Relaxed structures: Cccm SrGa2Te4(010) on Imma Ca3GeO(110)

1 cell of SrGa2Te4(010) on 2 of Ca3GeO(110), with [100] along [001]; the film is strained by −0.8% and −1.9% in the plane and +1.0% along its normal. The learned potential PET-MAD placed the film on the substrate, for up to three pairs of terminations. DFT then relaxed up to 6 Å on each side of the interface, with the rest of the substrate held and the rest of the film rigid, and the same atoms of each slab alone.

The interface (54 Ca, 16 Ga, 18 Ge, 18 O, 8 Sr and 32 Te atoms), relaxed in r2SCAN+rVV10:
146
Lattice="-3.3475 5.7697 0 -9.9448 -5.7697 0 0 0 60.48" pbc="T T F"
Ca -2.88 3.487 6.63
Ca -8.518 -4.513 6.746
Ge -9.963 -1.896 6.696
Ca -7.123 -1.424 6.907
O -6.804 -3.586 7.933
O -3.251 1.999 8.104
Ca -3.367 -0.02 8.943
Ca -10 -0.093 9.011
Ca -11.312 -3.203 9.201
Ca -8.254 2.61 9.212
Ge -3.311 5.631 9.254
Ge -6.574 0.044 9.402
Ca -4.757 2.848 9.487
Ca -8.107 -2.813 9.593
O -6.659 3.83 10.53
O -9.931 -1.913 10.674
Ca -11.752 -1.048 11.813
Ca -5.073 -1.013 11.823
Ca -1.778 -0.712 11.917
Ca -8.447 -0.686 12.003
Ge -9.962 1.93 12.022
Ge -3.303 1.899 12.045
Ca -9.804 -3.76 12.09
Ca -6.505 2.01 12.09
O -9.941 -5.768 13.326
O -6.642 0.002 13.326
Ca -6.78 -2.005 14.563
Ca -3.481 3.764 14.563
Ge -9.953 -1.929 14.681
Ca -11.488 0.716 14.681
Ca -4.842 0.716 14.681
Ge -6.655 3.841 14.681
Ca -8.163 1.048 14.8
Ca -1.517 1.048 14.8
O -6.627 -3.845 16.036
O -3.328 1.925 16.036
Ca -8.438 -2.967 17.273
Ca -5.139 2.802 17.273
Ge -9.947 -5.761 17.392
Ca -11.759 -2.636 17.392
Ca -5.113 -2.636 17.392
Ge -6.648 0.009 17.392
Ca -9.822 0.086 17.51
Ca -3.175 0.086 17.51
O -9.959 -1.922 18.747
O -3.312 -1.922 18.747
Ca -10.096 -3.929 19.983
Ca -6.797 1.84 19.983
Ca -8.158 -1.208 20.102
Ge -9.971 1.917 20.102
Ge -3.325 1.917 20.102
Ca -4.859 4.562 20.102
Ca -11.48 -0.876 20.22
Ca -4.833 -0.876 20.22
O -9.943 -5.769 21.457
O -6.644 0.001 21.457
Ca -8.455 0.878 22.693
Ca -1.809 0.878 22.693
Ca -8.43 -4.56 22.812
Ge -9.964 -1.915 22.812
Ge -3.318 -1.915 22.812
Ca -5.131 1.21 22.812
Ca -6.492 -1.838 22.93
Ca -3.193 3.931 22.93
O -6.629 -3.846 24.167
O -3.33 1.924 24.167
Ca -11.469 -3.04 25.492
Ca -10.034 -0.053 25.463
Ge -6.635 -0.003 25.5
Ca -3.522 -0.036 25.454
Ca -4.967 3.014 25.496
Ge -3.348 5.765 25.535
Ca -8.211 2.663 25.561
Ca -8.175 -2.812 25.671
O -9.96 -1.921 26.927
O -6.657 3.848 26.886
Ge -3.269 2.08 27.815
Ge -10.027 1.863 28.055
Ca -11.654 -0.803 28.204
Ca -1.69 -0.776 28.171
Ca -5.167 -1.255 28.256
Ca -6.342 1.835 28.345
Ca -9.958 -3.81 28.401
Ca -8.389 -0.771 28.385
O -6.633 -0.075 29.449
O -3.392 5.656 29.682
Ge -3.474 1.075 29.973
Te -3.232 -1.816 30.738
Te -10.063 -1.864 30.878
Ca -3.277 3.69 30.902
Sr -6.921 -3.867 31.17
Ca -5.836 0.234 31.42
Ca -1.044 0.844 31.593
Ga -8.878 -4.246 33.712
Te -6.679 -1.519 33.858
Te -3.506 4.46 33.976
Te -3.306 0.698 34.088
Ga -6.031 1.59 34.061
Ga -4.05 -1.854 34.156
Te -9.629 0.659 34.293
Ga -10.962 -1.481 34.624
Te -9.919 -3.317 36.074
Te -6.652 2.592 36.431
Sr -6.674 -3.165 37.061
Sr -1.702 -0.281 37.061
Te -4.996 -0.343 37.966
Te -11.7 -0.214 37.966
Ga -10.838 -1.731 39.924
Ga -5.862 1.167 39.925
Te -8.245 -2.139 40.011
Te -8.457 1.582 40.01
Te -1.812 1.578 40.009
Te -4.943 3.632 40.012
Ga -9.161 -4.605 40.095
Ga -4.19 -1.727 40.094
Te -11.641 -0.344 42.053
Te -5.054 -0.213 42.051
Sr -8.348 -0.281 42.959
Sr -3.376 2.604 42.96
Te -10.027 -3.099 43.865
Te -6.67 2.542 43.865
Ga -9.164 -4.616 45.823
Ga -4.188 -1.718 45.824
Te -6.783 -1.303 45.909
Te -9.919 0.746 45.91
Te -3.27 0.747 45.91
Te -3.485 4.463 45.908
Ga -10.835 -1.72 45.993
Ga -5.864 1.158 45.993
Te -6.728 2.672 47.95
Te -9.967 -3.228 47.951
Sr -6.674 -3.165 48.858
Sr -1.702 -0.281 48.859
Te -11.659 -0.29 49.739
Te -5.039 -0.267 49.74
Ga -10.702 -1.738 51.706
Ga -6.003 1.179 51.704
Te -1.685 1.529 51.67
Te -5.071 3.682 51.666
Ga -9.022 -4.662 51.879
Te -8.163 -2.202 51.858
Ga -4.33 -1.663 51.883
Te -8.544 1.649 51.867
Te -11.541 -0.417 53.878
Te -5.148 -0.128 53.878
Sr -3.375 2.613 54.041

The strained slab of Cccm SrGa2Te4(010) alone (16 Ga, 8 Sr and 32 Te atoms), relaxed in r2SCAN+rVV10:
56
Lattice="-3.3475 5.7697 0 -9.9448 -5.7697 0 0 0 35.84" pbc="T T F"
Sr -8.406 -0.142 6.775
Te -10.168 -2.892 6.985
Te -6.644 2.608 6.985
Ga -9.339 -4.418 8.972
Ga -4.124 -1.634 8.972
Te -3.253 0.82 8.994
Te -3.612 4.668 8.993
Ga -11.02 -1.58 9.15
Te -6.726 -1.193 9.198
Te -10.085 0.91 9.198
Ga -5.791 1.297 9.15
Te -10.065 -3.029 11.112
Te -6.745 2.746 11.112
Sr -6.73 -3.027 12.02
Sr -1.758 -0.143 12.021
Te -5.052 -0.204 12.925
Te -11.757 -0.076 12.925
Ga -10.894 -1.593 14.884
Ga -5.918 1.305 14.885
Te -8.301 -2.001 14.971
Te -8.513 1.72 14.97
Te -1.868 1.716 14.969
Te -5 3.77 14.971
Ga -9.217 -4.466 15.054
Ga -4.246 -1.589 15.053
Te -11.697 -0.205 17.012
Te -5.11 -0.074 17.011
Sr -8.404 -0.142 17.919
Sr -3.432 2.742 17.92
Te -10.083 -2.96 18.824
Te -6.726 2.68 18.824
Ga -9.22 -4.478 20.783
Ga -4.244 -1.579 20.784
Te -6.839 -1.165 20.868
Te -9.975 0.884 20.869
Te -3.326 0.885 20.87
Te -3.541 4.601 20.868
Ga -10.891 -1.582 20.953
Ga -5.92 1.296 20.952
Te -10.024 -3.09 22.911
Te -6.784 2.81 22.91
Sr -6.73 -3.027 23.818
Sr -1.758 -0.143 23.819
Te -11.715 -0.152 24.698
Te -5.096 -0.129 24.7
Te -1.741 1.667 26.629
Te -5.127 3.82 26.626
Ga -10.758 -1.6 26.666
Ga -6.059 1.317 26.663
Ga -9.078 -4.524 26.838
Te -8.22 -2.064 26.817
Ga -4.386 -1.525 26.843
Te -8.601 1.788 26.826
Te -11.597 -0.279 28.838
Te -5.204 0.01 28.837
Sr -3.431 2.751 29

The interface (54 Ca, 16 Ga, 18 Ge, 18 O, 8 Sr and 32 Te atoms), relaxed in r2SCAN+rVV10:
146
Lattice="-3.3475 5.7697 0 -9.9448 -5.7697 0 0 0 60.48" pbc="T T F"
O -3.311 5.613 6.578
Ca -2.651 3.784 7.313
Ca -8.615 -4.565 7.513
Ca -1.782 0.26 7.483
Ca -8.481 0.918 7.594
Ca -5.13 1.256 7.685
Ge -6.911 3.677 7.722
Ge -9.687 -1.805 7.754
Ca -6.562 -1.841 7.861
O -3.294 1.864 8.775
O -6.657 -3.849 8.916
Ca -11.454 -3.15 10.199
Ca -10.179 -0.079 10.188
Ca -3.532 -0.044 10.233
Ge -6.633 0.027 10.299
Ca -4.834 3.106 10.295
Ge -3.358 5.761 10.341
Ca -8.207 -2.819 10.406
Ca -8.189 2.637 10.358
O -9.972 -1.925 11.666
O -3.315 -1.906 11.662
Ca -11.768 -1.043 12.868
Ca -5.122 -1.043 12.868
Ge -6.63 -3.837 12.986
Ca -8.443 -0.712 12.986
Ca -1.797 -0.712 12.986
Ge -3.332 1.933 12.986
Ca -9.804 -3.76 13.105
Ca -6.505 2.01 13.105
O -9.941 -5.768 14.341
O -6.642 0.002 14.341
Ca -6.78 -2.005 15.578
Ca -3.481 3.764 15.578
Ge -9.953 -1.929 15.696
Ca -11.488 0.716 15.696
Ca -4.842 0.716 15.696
Ge -6.655 3.841 15.696
Ca -8.163 1.048 15.815
Ca -1.517 1.048 15.815
O -6.627 -3.845 17.052
O -3.328 1.925 17.052
Ca -8.438 -2.967 18.288
Ca -5.139 2.802 18.288
Ge -9.947 -5.761 18.407
Ca -11.759 -2.636 18.407
Ca -5.113 -2.636 18.407
Ge -6.648 0.009 18.407
Ca -9.822 0.086 18.525
Ca -3.175 0.086 18.525
O -9.959 -1.922 19.762
O -3.312 -1.922 19.762
Ca -10.096 -3.929 20.998
Ca -6.797 1.84 20.998
Ca -8.158 -1.208 21.117
Ge -9.971 1.917 21.117
Ge -3.325 1.917 21.117
Ca -4.859 4.562 21.117
Ca -11.48 -0.876 21.235
Ca -4.833 -0.876 21.235
O -9.943 -5.769 22.472
O -6.644 0.001 22.472
Ca -8.455 0.878 23.709
Ca -1.809 0.878 23.709
Ca -8.43 -4.56 23.827
Ge -9.964 -1.915 23.827
Ge -3.318 -1.915 23.827
Ca -5.131 1.21 23.827
Ca -6.492 -1.838 23.946
Ca -3.193 3.931 23.946
O -6.653 -3.841 25.146
O -3.32 1.917 25.142
Ca -3.386 -0.114 26.377
Ca -10.223 -0.027 26.446
Ge -6.633 0.009 26.405
Ca -1.561 2.65 26.544
Ca -8.197 -2.72 26.58
Ca -8.177 2.602 26.601
Ge -3.374 5.743 26.615
Ca -4.885 2.878 26.709
O -10.006 -1.911 27.927
O -6.608 3.843 27.956
Ca -5.131 -0.936 28.942
Ge -6.721 -3.793 28.986
Ge -3.264 1.899 29.038
Ca -8.419 -0.499 29.092
Ca -11.786 -1.189 29.205
Ca -1.859 -0.701 29.287
Ca -9.726 -3.735 29.36
Ca -6.373 1.944 29.755
O -6.636 -0.129 30.258
Sr -6.675 -2.077 31.647
Te -9.875 -1.548 31.686
Te -3.504 -1.568 31.906
Te -0.236 0.083 32.599
Ga -9.538 -3.358 33.669
Ga -11.151 -0.336 33.671
Te -3.522 2.184 33.826
Ga -6.096 2.54 33.854
Te -7.027 0.099 34.095
Ga -4.412 -0.208 34.179
Te -6.973 -3.731 34.371
Te -10.507 -1.945 35.702
Te -3.582 -1.901 35.984
Sr -8.683 0.783 36.959
Sr -3.71 3.668 36.959
Te -11.966 0.727 37.864
Te -5.403 0.842 37.864
Ga -9.5 -3.542 39.823
Ga -4.514 -0.66 39.823
Te -5.447 -3.113 39.909
Te -8.572 -1.083 39.908
Te -1.922 -1.084 39.907
Te -2.151 2.654 39.91
Ga -11.165 -0.66 39.992
Ga -6.199 2.228 39.993
Te -8.703 -4.928 41.949
Te -5.32 0.726 41.951
Sr -7.009 -2.102 42.858
Sr -2.036 0.783 42.858
Te -10.293 -2.158 43.763
Te -3.73 -2.043 43.763
Ga -11.174 -0.657 45.722
Ga -6.188 2.225 45.721
Te -6.898 -3.968 45.807
Te -7.121 -0.229 45.808
Te -0.477 -0.231 45.809
Te -3.596 1.801 45.806
Ga -9.491 -3.545 45.891
Ga -4.526 -0.657 45.892
Te -10.377 -2.043 47.848
Te -6.994 3.611 47.85
Sr -8.683 0.783 48.757
Sr -3.71 3.668 48.757
Te -8.663 -4.968 49.638
Te -5.358 0.768 49.637
Ga -9.44 -3.413 51.602
Ga -4.576 -0.781 51.604
Te -2.131 2.79 51.564
Te -5.29 4.551 51.568
Te -8.587 -0.973 51.765
Ga -11.151 -0.507 51.781
Ga -6.218 2.078 51.777
Te -8.78 2.554 51.756
Te -8.73 -4.804 53.776
Te -5.306 0.602 53.776
Sr -2.045 0.787 53.939
